Relaxed crystal structures

ZrGa4 (Cmmm), relaxed in r2SCAN:
{"group": "Cmmm", "cell": {"a": 4.156, "b": 20.686, "c": 4}, "sites": [["Zr", "4i", 0, 0.0976, 0], ["Ga", "2b", 0.5, 0, 0], ["Ga", "2d", 0, 0, 0.5], ["Ga", "4j", 0, 0.4029, 0.5], ["Ga", "4j", 0, 0.2054, 0.5], ["Ga", "4i", 0, 0.3001, 0]]}

ZrGa4 (P4/mmm), no spin, relaxed in r2SCAN:
{"group": "P4/mmm", "cell": {"a": 4.045, "c": 10.778}, "sites": [["Zr", "2g", 0, 0, 0.317], ["Ga", "2e", 0, 0.5, 0.5], ["Ga", "2h", 0.5, 0.5, 0.2937], ["Ga", "4i", 0, 0.5, 0.1146]]}

ZrGa4 (P4/mmm), relaxed in r2SCAN:
{"group": "P4/mmm", "cell": {"a": 4.044, "c": 10.78}, "sites": [["Zr", "2g", 0, 0, 0.3169], ["Ga", "2e", 0, 0.5, 0.5], ["Ga", "2h", 0.5, 0.5, 0.2939], ["Ga", "4i", 0, 0.5, 0.1145]]}

Ga11ZrO18 (Cm), relaxed in r2SCAN:
{"group": "Cm", "cell": {"a": 12.466, "b": 9.271, "c": 5.884, "beta": 103.9}, "sites": [["Zr", "2a", 0.3431, 0, 0.7068], ["Ga", "4b", 0.3416, 0.34, 0.6821], ["Ga", "2a", 0.6583, 0, 0.3111], ["Ga", "4b", 0.6569, 0.3322, 0.3084], ["Ga", "2a", 0.0843, 0, 0.795], ["Ga", "4b", 0.0961, 0.3297, 0.7948], ["Ga", "2a", 0.9105, 0, 0.2054], ["Ga", "4b", 0.9135, 0.3295, 0.2191], ["O", "2a", 0.1618, 0, 0.1091], ["O", "4b", 0.1616, 0.3335, 0.1101], ["O", "2a", 0.8387, 0, 0.8913], ["O", "4b", 0.8381, 0.3224, 0.9042], ["O", "2a", 0.1691, 0, 0.5649], ["O", "4b", 0.1755, 0.3328, 0.5621], ["O", "2a", 0.8267, 0, 0.4339], ["O", "4b", 0.8256, 0.3306, 0.4356], ["O", "2a", 0.4942, 0, 0.2496], ["O", "4b", 0.4973, 0.3352, 0.2603], ["O", "2a", 0.5118, 0, 0.7434], ["O", "4b", 0.5029, 0.3308, 0.7436]]}

GaO (C2/m), no spin, relaxed in r2SCAN:
{"group": "C2/m", "cell": {"a": 20.197, "b": 2.955, "c": 5.675, "beta": 106.46}, "sites": [["Ga", "4i", 0.06, 0, 0.8094], ["Ga", "4i", 0.5959, 0, 0.3445], ["Ga", "4i", 0.244, 0, 0.7528], ["O", "4i", 0.1079, 0, 0.1376], ["O", "4i", 0.1117, 0, 0.5858], ["O", "4i", 0.5036, 0, 0.7495]]}

Ga4O5 (C2/m), relaxed in r2SCAN:
{"group": "C2/m", "cell": {"a": 24.877, "b": 3.019, "c": 5.721, "beta": 87.29}, "sites": [["Ga", "4i", 0.0406, 0, 0.7402], ["Ga", "4i", 0.58, 0, 0.2113], ["Ga", "4i", 0.1634, 0, 0.488], ["Ga", "4i", 0.7112, 0, -0.025], ["O", "4i", 0.0804, 0, 0.0025], ["O", "4i", 0.0851, 0, 0.467], ["O", "4i", 0.4986, 0, 0.7425], ["O", "4i", 0.6604, 0, 0.2453], ["O", "4i", 0.6795, 0, 0.6788]]}

Ga31ZrO48 (Cm), relaxed in r2SCAN:
{"group": "Cm", "cell": {"a": 11.969, "b": 11.976, "c": 11.893, "beta": 90.12}, "sites": [["Zr", "2a", 0.1316, 0, 0.9017], ["Ga", "2a", 0.869, 0, 0.9061], ["Ga", "2a", 0.3793, 0, 0.9053], ["Ga", "2a", 0.6292, 0, 0.9075], ["Ga", "4b", -0.0037, 0.1303, 0.0982], ["Ga", "4b", 0.5, 0.1288, 0.0956], ["Ga", "4b", 0.3792, 0.25, 0.5911], ["Ga", "4b", 0.1216, 0.2509, 0.5921], ["Ga", "4b", 0.2498, 0.1217, 0.4063], ["Ga", "4b", 0.7499, 0.1209, 0.4067], ["Ga", "4b", -0.0002, 0.2531, 0.8415], ["Ga", "4b", -0.0002, 0.2506, 0.3444], ["Ga", "2a", 0.2541, 0, 0.6477], ["Ga", "2a", 0.7503, 0, 0.6565], ["Ga", "2a", 0.2517, 0, 0.1604], ["Ga", "2a", 0.7496, 0, 0.1574], ["Ga", "2a", -0.0034, 0, 0.6399], ["Ga", "2a", 0.5012, 0, 0.6495], ["Ga", "2a", -0.0001, 0, 0.3524], ["Ga", "2a", 0.4999, 0, 0.352], ["Ga", "4b", 0.2487, 0.2501, 0.1511], ["Ga", "4b", 0.2522, 0.2553, 0.8465], ["O", "4b", -0.0042, 0.1162, 0.9216], ["O", "4b", 0.5016, 0.1117, 0.9211], ["O", "4b", 0.3618, 0.25, 0.4209], ["O", "4b", 0.1381, 0.2507, 0.4211], ["O", "4b", 0.2508, 0.1393, 0.5774], ["O", "4b", 0.75, 0.138, 0.5794], ["O", "2a", 0.1119, 0, 0.0831], ["O", "2a", 0.8883, 0, 0.0786], ["O", "2a", 0.3872, 0, 0.0773], ["O", "2a", 0.6118, 0, 0.0789], ["O", "4b", 0.0001, 0.1415, 0.5792], ["O", "4b", 0.5005, 0.1402, 0.5831], ["O", "4b", 0.3892, 0.2489, 0.0844], ["O", "4b", 0.1084, 0.2489, 0.0832], ["O", "4b", 0.2566, 0.1144, 0.9154], ["O", "4b", 0.7499, 0.1089, 0.9181], ["O", "2a", 0.1405, 0, 0.4194], ["O", "2a", 0.8599, 0, 0.4199], ["O", "2a", 0.3593, 0, 0.4188], ["O", "2a", 0.6406, 0, 0.4183], ["O", "4b", -0.0007, 0.1235, 0.2592], ["O", "4b", 0.4996, 0.123, 0.2578], ["O", "4b", 0.3746, 0.2505, 0.7544], ["O", "4b", 0.1268, 0.2466, 0.7568], ["O", "4b", 0.2497, 0.1268, 0.2442], ["O", "4b", 0.7501, 0.1261, 0.2435], ["O", "2a", 0.1239, 0, 0.7312], ["O", "2a", 0.8785, 0, 0.742], ["O", "2a", 0.3761, 0, 0.7423], ["O", "2a", 0.6244, 0, 0.744]]}

Ga4O5 (P-1), no spin, relaxed in r2SCAN:
{"group": "P-1", "cell": {"a": 12.034, "b": 3.011, "c": 5.768, "alpha": 89.72, "beta": 103.83, "gamma": 87.06}, "sites": [["Ga", "2i", 0.0918, 0.9808, 0.7939], ["Ga", "2i", 0.164, 0.4663, 0.3153], ["Ga", "2i", 0.3512, 0.9294, 0.6919], ["Ga", "2i", 0.4283, 0.2864, 0.2182], ["O", "2i", 0.1677, 0.9668, 0.1091], ["O", "2i", 0.1801, 0.9601, 0.5684], ["O", "2i", 0.0022, 0.4997, 0.741], ["O", "2i", 0.3353, 0.425, 0.4373], ["O", "2i", 0.3455, 0.426, 0.9047]]}

Ga5O6 (C2/m), no spin, relaxed in r2SCAN:
{"group": "C2/m", "cell": {"a": 31.069, "b": 3.033, "c": 5.784, "beta": 96.06}, "sites": [["Ga", "4i", 0.0345, 0, 0.267], ["Ga", "4i", 0.1331, 0, 0.0854], ["Ga", "4i", 0.2152, 0, -0.0044], ["Ga", "4i", 0.3395, 0, 0.4088], ["Ga", "4i", 0.4384, 0, 0.2318], ["O", "4i", 0.0629, 0, 0.5608], ["O", "4i", 0.0682, 0, 0.0185], ["O", "4i", 0.1939, 0, 0.652], ["O", "4i", 0.3668, 0, 0.7026], ["O", "4i", 0.3746, 0, 0.1624], ["O", "4i", 0.4991, 0, 0.7604]]}

Ga2O3 (Pnma), relaxed in r2SCAN:
{"group": "Pnma", "cell": {"a": 5.813, "b": 3.04, "c": 11.866}, "sites": [["Ga", "4c", 0.1406, 0.25, 0.0911], ["Ga", "4c", 0.3762, 0.25, 0.8413], ["O", "4c", 0.1009, 0.25, 0.9223], ["O", "4c", 0.652, 0.25, 0.9165], ["O", "4c", 0.6248, 0.25, 0.2458]]}

Ga2O3 (Pnma), relaxed in PBEsol:
{"group": "Pnma", "cell": {"a": 5.817, "b": 3.048, "c": 11.888}, "sites": [["Ga", "4c", 0.1407, 0.25, 0.0911], ["Ga", "4c", 0.3764, 0.25, 0.8415], ["O", "4c", 0.1, 0.25, 0.9222], ["O", "4c", 0.6518, 0.25, 0.9176], ["O", "4c", 0.6251, 0.25, 0.2457]]}

Ga33O47 (Pm), relaxed in r2SCAN:
{"group": "Pm", "cell": {"a": 5.795, "b": 3.034, "c": 49.556, "beta": 89.22}, "sites": [["Ga", "1a", 0, 0, 0], ["Ga", "1b", 0.6167, 0.5, 0.0321], ["Ga", "1a", 0.1271, 0, 0.0486], ["Ga", "1b", 0.8429, 0.5, 0.0933], ["Ga", "1a", 0.3548, 0, 0.1099], ["Ga", "1a", 0.8534, 0, 0.1533], ["Ga", "1b", 0.3659, 0.5, 0.1698], ["Ga", "1a", 0.0813, 0, 0.2137], ["Ga", "1b", 0.5936, 0.5, 0.2303], ["Ga", "1b", 0.0903, 0.5, 0.2737], ["Ga", "1a", 0.6031, 0, 0.2903], ["Ga", "1b", 0.3185, 0.5, 0.3342], ["Ga", "1a", 0.8307, 0, 0.3507], ["Ga", "1a", 0.3273, 0, 0.3941], ["Ga", "1b", 0.8402, 0.5, 0.4106], ["Ga", "1a", 0.5556, 0, 0.4545], ["Ga", "1b", 0.0678, 0.5, 0.4711], ["Ga", "1b", 0.5644, 0.5, 0.5145], ["Ga", "1a", 0.0773, 0, 0.531], ["Ga", "1b", 0.7926, 0.5, 0.5749], ["Ga", "1a", 0.3048, 0, 0.5915], ["Ga", "1a", 0.8014, 0, 0.6349], ["Ga", "1b", 0.3145, 0.5, 0.6514], ["Ga", "1a", 0.0295, 0, 0.6953], ["Ga", "1b", 0.5416, 0.5, 0.712], ["Ga", "1b", 0.0383, 0.5, 0.7553], ["Ga", "1a", 0.5524, 0, 0.772], ["Ga", "1b", 0.2647, 0.5, 0.8155], ["Ga", "1a", 0.7769, 0, 0.833], ["Ga", "1a", 0.2734, 0, 0.8752], ["Ga", "1b", 0.7941, 0.5, 0.8934], ["Ga", "1a", 0.5015, 0, 0.9352], ["Ga", "1b", 0.0049, 0.5, 0.9591], ["O", "1a", 0.6585, 0, 0.0105], ["O", "1b", 0.34, 0.5, 0.0496], ["O", "1b", 0.8788, 0.5, 0.0537], ["O", "1a", 0.0892, 0, 0.0892], ["O", "1a", 0.6355, 0, 0.0927], ["O", "1b", 0.3452, 0.5, 0.1309], ["O", "1b", 0.8649, 0.5, 0.1324], ["O", "1a", 0.5745, 0, 0.1712], ["O", "1a", 0.1232, 0, 0.1735], ["O", "1b", 0.3235, 0.5, 0.2104], ["O", "1b", 0.8731, 0.5, 0.2127], ["O", "1a", 0.584, 0, 0.2513], ["O", "1a", 0.1002, 0, 0.2529], ["O", "1b", 0.8115, 0.5, 0.2917], ["O", "1b", 0.3605, 0.5, 0.2939], ["O", "1a", 0.5605, 0, 0.3308], ["O", "1a", 0.1102, 0, 0.3331], ["O", "1b", 0.8212, 0.5, 0.3717], ["O", "1b", 0.3373, 0.5, 0.3733], ["O", "1a", 0.0486, 0, 0.4121], ["O", "1a", 0.5976, 0, 0.4143], ["O", "1b", 0.7975, 0.5, 0.4512], ["O", "1b", 0.3473, 0.5, 0.4535], ["O", "1a", 0.0582, 0, 0.4921], ["O", "1a", 0.5743, 0, 0.4937], ["O", "1b", 0.2857, 0.5, 0.5325], ["O", "1b", 0.8347, 0.5, 0.5347], ["O", "1a", 0.0346, 0, 0.5716], ["O", "1a", 0.5844, 0, 0.5739], ["O", "1b", 0.2952, 0.5, 0.6125], ["O", "1b", 0.8114, 0.5, 0.6141], ["O", "1a", 0.5228, 0, 0.653], ["O", "1a", 0.0716, 0, 0.6551], ["O", "1b", 0.2716, 0.5, 0.692], ["O", "1b", 0.8212, 0.5, 0.6943], ["O", "1a", 0.5321, 0, 0.733], ["O", "1a", 0.0485, 0, 0.7345], ["O", "1b", 0.7599, 0.5, 0.7734], ["O", "1b", 0.3082, 0.5, 0.7756], ["O", "1a", 0.5083, 0, 0.8126], ["O", "1a", 0.056, 0, 0.8151], ["O", "1b", 0.769, 0.5, 0.8543], ["O", "1b", 0.2844, 0.5, 0.8548], ["O", "1a", -0.0002, 0, 0.8946], ["O", "1a", 0.5395, 0, 0.8964], ["O", "1b", 0.7401, 0.5, 0.9342], ["O", "1b", 0.3066, 0.5, 0.9423]]}
